Relaxed structures: P6222 NbSi2(0001) on P3121 GeO2(10-10)

4 cells of NbSi2(0001) on 3 of GeO2(10-10), with [11-20] along [1-210]; the film is strained by +3.0% and +2.3% in the plane and −0.9% along its normal. The learned potential PET-MAD placed the film on the substrate, for up to three pairs of terminations. DFT then relaxed up to 6 Å on each side of the interface, with the rest of the substrate held and the rest of the film rigid, and the same atoms of each slab alone.

The strained slab of P6222 NbSi2(0001) alone (24 Nb and 48 Si atoms), relaxed in r2SCAN+rVV10:
72
Lattice="4.9275 0 0 0 16.9522 0 0 0 24" pbc="T T F"
Nb 1.704 0.854 6.631
Si 4.121 2.341 6.572
Si 1.751 3.606 6.572
Nb 4.165 5.091 6.63
Si 1.649 6.575 6.571
Si 4.223 7.842 6.572
Nb 1.707 9.328 6.631
Si 4.118 10.816 6.57
Si 1.756 12.077 6.571
Nb 4.165 13.568 6.633
Si 1.648 15.058 6.571
Si 4.224 16.318 6.571
Si 1.608 2.294 8.724
Si 4.261 3.652 8.724
Si 4.072 6.531 8.724
Si 1.799 7.889 8.724
Si 1.609 10.769 8.724
Si 4.262 12.127 8.724
Si 4.071 15.008 8.724
Si 1.798 16.367 8.724
Nb 4.168 0.853 8.752
Nb 1.703 5.091 8.754
Nb 4.168 9.329 8.752
Nb 1.703 13.568 8.751
Si 2.926 0.07 10.911
Si 0.48 1.638 10.911
Nb 2.935 2.973 10.899
Si 0.462 4.308 10.911
Si 2.943 5.876 10.912
Nb 0.471 7.211 10.899
Si 2.926 8.546 10.911
Si 0.48 10.114 10.911
Nb 2.935 11.449 10.899
Si 0.462 12.784 10.91
Si 2.943 14.351 10.911
Nb 0.471 15.687 10.899
Nb 1.703 0.854 13.084
Si 4.223 2.298 13.082
Si 1.646 3.646 13.081
Nb 4.167 5.092 13.084
Si 1.759 6.536 13.082
Si 4.11 7.884 13.081
Nb 1.703 9.33 13.084
Si 4.223 10.774 13.082
Si 1.646 12.123 13.081
Nb 4.167 13.568 13.084
Si 1.759 15.012 13.082
Si 4.11 16.361 13.081
Nb 4.167 0.854 15.245
Si 1.647 2.302 15.238
Si 4.226 3.642 15.238
Nb 1.704 5.092 15.245
Si 4.111 6.54 15.238
Si 1.762 7.88 15.238
Nb 4.167 9.33 15.245
Si 1.647 10.778 15.238
Si 4.226 12.118 15.238
Nb 1.704 13.568 15.245
Si 4.111 15.016 15.238
Si 1.762 16.356 15.238
Nb 2.938 2.973 17.312
Nb 0.474 7.211 17.312
Nb 2.938 11.449 17.312
Nb 0.474 15.687 17.312
Si 2.833 0.124 17.393
Si 0.576 1.574 17.39
Si 0.369 4.362 17.393
Si 3.04 5.811 17.39
Si 2.833 8.6 17.393
Si 0.576 10.05 17.39
Si 0.369 12.838 17.393
Si 3.04 14.288 17.39

The interface (45 Ge, 24 Nb, 90 O and 48 Si atoms), relaxed in r2SCAN+rVV10:
207
Lattice="4.9275 0 0 0 16.9522 0 0 0 48" pbc="T T F"
O 1.282 1.756 7.46
O 1.282 7.407 7.46
O 1.282 13.057 7.46
O 1.879 4.441 7.864
O 1.879 10.092 7.864
O 1.879 15.743 7.864
Ge 1.12 0.377 8.341
Ge 1.12 6.028 8.341
Ge 1.12 11.679 8.341
Ge 3.36 4.082 8.601
Ge 3.36 9.733 8.601
Ge 3.36 15.383 8.601
O 4.401 5.41 8.714
O 4.401 11.061 8.714
O 4.401 16.711 8.714
O 3.791 2.586 9.294
O 3.791 8.236 9.294
O 3.791 13.887 9.294
O 1.827 0.457 10.017
O 1.827 6.108 10.017
O 1.827 11.758 10.017
Ge 2.71 1.862 10.511
Ge 2.71 7.513 10.511
Ge 2.71 13.163 10.511
O 1.727 3.269 10.876
O 1.727 8.92 10.876
O 1.727 14.571 10.876
O 3.753 1.383 11.822
O 3.753 7.033 11.822
O 3.753 12.684 11.822
O 4.374 4.265 12.179
O 4.374 9.915 12.179
O 4.374 15.566 12.179
Ge 1.099 3.767 12.427
Ge 1.099 9.418 12.427
Ge 1.099 15.068 12.427
Ge 3.564 0 12.877
Ge 3.564 5.651 12.877
Ge 3.564 11.302 12.877
O 1.905 5.162 13.111
O 1.905 10.813 13.111
O 1.905 16.464 13.111
O 1.296 2.372 13.463
O 1.296 8.023 13.463
O 1.296 13.673 13.463
O 4.19 0.488 14.431
O 4.19 6.139 14.431
O 4.19 11.79 14.431
Ge 0.264 1.884 14.782
Ge 0.264 7.534 14.782
Ge 0.264 13.185 14.782
O 4.19 3.279 15.134
O 4.19 8.93 15.134
O 4.19 14.58 15.134
O 1.296 1.395 16.102
O 1.296 7.046 16.102
O 1.296 12.697 16.102
O 1.905 4.255 16.453
O 1.905 9.906 16.453
O 1.905 15.557 16.453
Ge 3.564 3.767 16.688
Ge 3.564 9.418 16.688
Ge 3.564 15.069 16.688
Ge 1.1 0 17.144
Ge 1.1 5.651 17.144
Ge 1.1 11.302 17.144
O 4.369 5.162 17.379
O 4.369 10.813 17.379
O 4.369 16.464 17.379
O 3.76 2.372 17.73
O 3.76 8.023 17.73
O 3.76 13.673 17.73
O 1.726 0.488 18.698
O 1.726 6.139 18.698
O 1.726 11.79 18.698
Ge 2.727 1.884 19.05
Ge 2.727 7.534 19.05
Ge 2.727 13.185 19.05
O 1.726 3.279 19.401
O 1.726 8.93 19.401
O 1.726 14.58 19.401
O 3.76 1.395 20.369
O 3.76 7.046 20.369
O 3.76 12.697 20.369
O 4.369 4.255 20.721
O 4.369 9.906 20.721
O 4.369 15.557 20.721
Ge 1.1 3.767 20.955
Ge 1.1 9.418 20.955
Ge 1.1 15.069 20.955
Ge 3.564 0 21.412
Ge 3.564 5.651 21.412
Ge 3.564 11.302 21.412
O 1.905 5.162 21.646
O 1.905 10.813 21.646
O 1.905 16.464 21.646
O 1.296 2.372 21.998
O 1.296 8.023 21.998
O 1.296 13.673 21.998
O 4.15 0.538 22.959
O 4.19 6.152 22.965
O 4.186 11.782 22.967
Ge 0.234 1.921 23.317
Ge 0.287 7.522 23.325
Ge 0.243 13.196 23.292
O 4.176 14.609 23.543
O 4.223 3.357 23.706
O 4.248 8.937 23.672
O 1.234 1.404 24.636
O 1.303 12.698 24.582
O 1.242 7.078 24.719
O 1.87 15.537 24.835
O 1.99 9.913 24.904
O 1.933 4.374 25.07
Ge 3.523 15.064 25.096
Ge 3.628 9.432 25.214
Ge 3.56 3.774 25.272
Ge 1.2 11.305 25.613
Ge 1.074 16.904 25.601
Ge 1.085 5.705 25.79
O 4.343 16.411 25.844
O 4.509 10.738 25.989
O 3.807 13.602 26.015
O 4.387 5.129 26.064
O 3.532 2.324 26.195
O 3.734 8.025 26.262
O 1.768 0.295 27.144
O 1.998 11.676 27.106
O 1.676 6.292 27.376
Ge 3.051 13.07 27.508
Ge 2.693 1.748 27.659
Ge 2.988 7.49 27.742
O 1.798 14.319 27.86
O 1.224 2.805 28.029
O 2.152 9.001 28.443
Si 1.182 3.312 29.608
Si 4.193 7.086 29.712
Si 0.972 8.822 29.675
Si 4.052 12.757 29.668
Nb 1.297 14.36 29.692
Si 3.882 4.341 29.781
Nb 1.49 5.844 29.848
Nb 3.661 10.136 29.83
Si 1.232 11.567 29.848
Si 1.515 0.052 29.944
Nb 3.992 1.539 29.919
Si 4.013 15.874 29.868
Nb 1.391 1.664 31.918
Si 3.754 3.079 31.935
Nb 3.829 5.859 31.942
Si 1.312 7.316 31.903
Si 3.89 8.671 31.915
Si 1.421 12.908 31.942
Nb 3.796 14.312 31.926
Si 3.902 0.171 32.006
Si 1.489 4.418 31.961
Nb 1.34 10.088 31.961
Si 3.711 11.525 31.964
Si 1.336 15.715 32.008
Si 0.175 0.845 34.12
Si 2.616 2.402 34.127
Nb 0.152 3.731 34.12
Si 2.602 5.072 34.123
Si 0.145 6.636 34.113
Nb 2.596 7.97 34.105
Si 0.111 9.294 34.116
Si 2.593 10.87 34.13
Nb 0.122 12.211 34.119
Si 2.6 13.534 34.13
Si 0.118 15.111 34.127
Nb 2.612 16.442 34.14
Si 1.314 0.169 36.295
Nb 3.834 1.615 36.298
Si 1.426 3.059 36.296
Si 3.777 4.407 36.295
Nb 1.37 5.853 36.298
Si 3.89 7.297 36.296
Si 1.314 8.646 36.295
Nb 3.834 10.091 36.298
Si 1.426 11.535 36.296
Si 3.777 12.884 36.295
Nb 1.37 14.329 36.298
Si 3.89 15.773 36.296
Si 3.893 0.165 38.452
Nb 1.371 1.615 38.458
Si 3.778 3.063 38.451
Si 1.429 4.403 38.452
Nb 3.834 5.853 38.458
Si 1.315 7.301 38.451
Si 3.893 8.641 38.452
Nb 1.371 10.091 38.458
Si 3.778 11.539 38.451
Si 1.429 12.879 38.452
Nb 3.834 14.329 38.458
Si 1.315 15.777 38.451
Nb 0.141 3.734 40.526
Nb 2.605 7.972 40.526
Nb 0.141 12.21 40.526
Nb 2.605 16.448 40.526
Si 0.036 0.885 40.606
Si 2.707 2.334 40.604
Si 2.5 5.123 40.606
Si 0.243 6.573 40.604
Si 0.036 9.361 40.606
Si 2.707 10.811 40.604
Si 2.5 13.599 40.606
Si 0.243 15.049 40.604
